Relaxed crystal structures

Li2BaSrGa2N4 (P21), relaxed in r2SCAN:
{"group": "P2_1", "cell": {"a": 5.982, "b": 7.656, "c": 6.154, "beta": 87.26}, "sites": [["Sr", "2a", 0.5573, 0.371, 0.9976], ["Ba", "2a", 0.4334, 0.6428, 0.5116], ["Li", "2a", 0.0989, 0.514, 0.8816], ["Li", "2a", 0.8923, 0.4896, 0.6095], ["Ga", "2a", 0.0962, 0.154, 0.8117], ["Ga", "2a", 0.8992, 0.8503, 0.6985], ["N", "2a", 0.215, 0.9321, 0.6767], ["N", "2a", 0.7747, 0.0732, 0.8449], ["N", "2a", 0.2019, 0.1465, 0.1312], ["N", "2a", 0.8149, 0.8556, 0.3686]]}

Sr2InGaO5 (Ima2), relaxed in HSEsol:
{"group": "Ima2", "cell": {"a": 14.997, "b": 5.975, "c": 5.695}, "sites": [["Sr", "8c", 0.1124, 0.0246, 0.5], ["In", "4a", 0, 0, 0.0087], ["Ga", "4b", 0.25, 0.9251, 0.98], ["O", "8c", 0.9851, 0.2549, 0.2545], ["O", "8c", 0.1472, 0.0736, 0.0393], ["O", "4b", 0.25, 0.8406, 0.6592]]}

LiSr2Zn2GaN4 (P21/m), relaxed in r2SCAN:
{"group": "P2_1/m", "cell": {"a": 6.11, "b": 7.119, "c": 6.083, "beta": 89.9}, "sites": [["Sr", "2b", 0.5, 0, 0], ["Sr", "2e", 0.5275, 0.25, 0.4928], ["Ga", "2e", 0.1186, 0.25, 0.8239], ["Li", "2e", 0.8763, 0.25, 0.1517], ["Zn", "4f", 0.1237, 0.0225, 0.3322], ["N", "4f", 0.2225, 0.0175, 0.6674], ["N", "2e", 0.7914, 0.25, 0.8214], ["N", "2e", 0.2241, 0.25, 0.1466]]}

LiSr2Mg2GaN4 (P21/m), relaxed in r2SCAN:
{"group": "P2_1/m", "cell": {"a": 6.186, "b": 7.212, "c": 6.152, "beta": 90.31}, "sites": [["Sr", "2b", 0.5, 0, 0], ["Sr", "2e", 0.5302, 0.25, 0.4902], ["Ga", "2e", 0.13, 0.25, 0.823], ["Li", "2e", 0.8715, 0.25, 0.1348], ["Mg", "4f", 0.1179, 0.0184, 0.3236], ["N", "4f", 0.2238, 0.0192, 0.6641], ["N", "2e", 0.7974, 0.25, 0.8146], ["N", "2e", 0.2246, 0.25, 0.1421]]}

LiSr2MgZnGaN4 (P21), relaxed in HSEsol:
{"group": "P2_1", "cell": {"a": 6.088, "b": 7.106, "c": 6.06, "beta": 90.19}, "sites": [["Sr", "2a", 0.5135, 0, 0.0003], ["Sr", "2a", 0.5305, 0.2417, 0.491], ["Ga", "2a", 0.125, 0.2368, 0.8232], ["Li", "2a", 0.8736, 0.2652, 0.1405], ["Mg", "2a", 0.1143, 0.0134, 0.3276], ["Zn", "2a", 0.1273, 0.47, 0.3297], ["N", "2a", 0.2216, 0.0078, 0.6676], ["N", "2a", 0.2276, 0.4695, 0.6629], ["N", "2a", 0.7955, 0.2437, 0.8166], ["N", "2a", 0.2254, 0.2437, 0.1427]]}

Li2Sr4MgZn3Ga2N8 (P1), relaxed in r2SCAN:
{"group": "P1", "cell": {"a": 6.126, "b": 7.145, "c": 6.102, "alpha": 90.29, "beta": 90.01, "gamma": 89.75}, "sites": [["Sr", "1a", 0.507, 0, 0], ["Sr", "1a", 0.4927, 0.4996, 0], ["Sr", "1a", 0.5327, 0.2467, 0.494], ["Sr", "1a", 0.4751, 0.7447, 0.5102], ["Ga", "1a", 0.1214, 0.2443, 0.8245], ["Ga", "1a", 0.8784, 0.7413, 0.1782], ["Li", "1a", 0.8751, 0.2668, 0.1444], ["Li", "1a", 0.1238, 0.7496, 0.8524], ["Mg", "1a", 0.1148, 0.0173, 0.3298], ["Zn", "1a", 0.8785, 0.5178, 0.6708], ["Zn", "1a", 0.1276, 0.4748, 0.335], ["Zn", "1a", 0.8764, 0.9722, 0.6728], ["N", "1a", 0.2205, 0.0139, 0.6669], ["N", "1a", 0.777, 0.5115, 0.3326], ["N", "1a", 0.2224, 0.4779, 0.6679], ["N", "1a", 0.7736, 0.9746, 0.337], ["N", "1a", 0.7921, 0.2476, 0.8219], ["N", "1a", 0.2055, 0.7473, 0.1832], ["N", "1a", 0.2232, 0.2473, 0.1455], ["N", "1a", 0.7749, 0.7453, 0.8554]]}

LiSr2Zn2GaN4 (P21), relaxed in r2SCAN:
{"group": "P2_1", "cell": {"a": 6.131, "b": 7.038, "c": 6.117, "beta": 89.94}, "sites": [["Sr", "2a", 0.5128, 0.373, 0.9965], ["Sr", "2a", 0.4859, 0.6255, 0.5029], ["Ga", "2a", 0.119, 0.132, 0.8248], ["Zn", "2a", 0.1231, 0.6099, 0.8335], ["Li", "2a", 0.8742, 0.3839, 0.6582], ["Zn", "2a", 0.875, 0.8626, 0.6665], ["N", "2a", 0.223, 0.8875, 0.676], ["N", "2a", 0.7915, 0.1195, 0.8316], ["N", "2a", 0.2195, 0.1291, 0.1461], ["N", "2a", 0.7741, 0.8647, 0.3347]]}

LiSr2Zn2GaN4 (Cm), relaxed in r2SCAN:
{"group": "Cm", "cell": {"a": 6.194, "b": 10.216, "c": 12.537, "beta": 90.87}, "sites": [["Li", "2a", 0.0933, 0, 0.4183], ["Li", "4b", 0.1258, 0.1774, 0.1825], ["Ga", "2a", 0.8876, 0, 0.0899], ["Ga", "4b", 0.8393, 0.1635, 0.3127], ["Zn", "2a", 0.8691, 0, 0.5728], ["Zn", "4b", 0.8482, 0.1646, 0.8217], ["Zn", "2a", 0.1213, 0, 0.9238], ["Zn", "4b", 0.1262, 0.163, 0.6819], ["Sr", "4b", -0.0113, 0.3233, 0.0053], ["Sr", "4b", -0.0314, 0.3284, 0.5034], ["Sr", "2a", 0.4442, 0, 0.2497], ["Sr", "2a", 0.4903, 0, 0.7522], ["N", "2a", 0.2087, 0, 0.0842], ["N", "2a", 0.7588, 0, 0.9244], ["N", "2a", 0.2145, 0, 0.5923], ["N", "2a", 0.7504, 0, 0.3979], ["N", "4b", 0.1581, 0.1816, 0.3503], ["N", "4b", 0.7824, 0.1643, 0.6527], ["N", "4b", 0.1833, 0.1686, 0.8487], ["N", "4b", 0.7858, 0.1579, 0.1569]]}

LiSr2Zn2GaN4 (C2/m), relaxed in r2SCAN:
{"group": "C2/m", "cell": {"a": 12.121, "b": 7.067, "c": 6.145, "beta": 89.97}, "sites": [["Sr", "4f", 0.25, 0.25, 0.5], ["Sr", "2c", 0, 0, 0.5], ["Sr", "2d", 0, 0.5, 0.5], ["Ga", "4i", 0.1681, 0, 0.1177], ["Li", "4i", 0.3339, 0, 0.8732], ["Zn", "8j", 0.4167, 0.2426, 0.1254], ["N", "8j", 0.0864, 0.2393, 0.2215], ["N", "4i", 0.165, 0, 0.7925], ["N", "4i", 0.3292, 0, 0.2265]]}
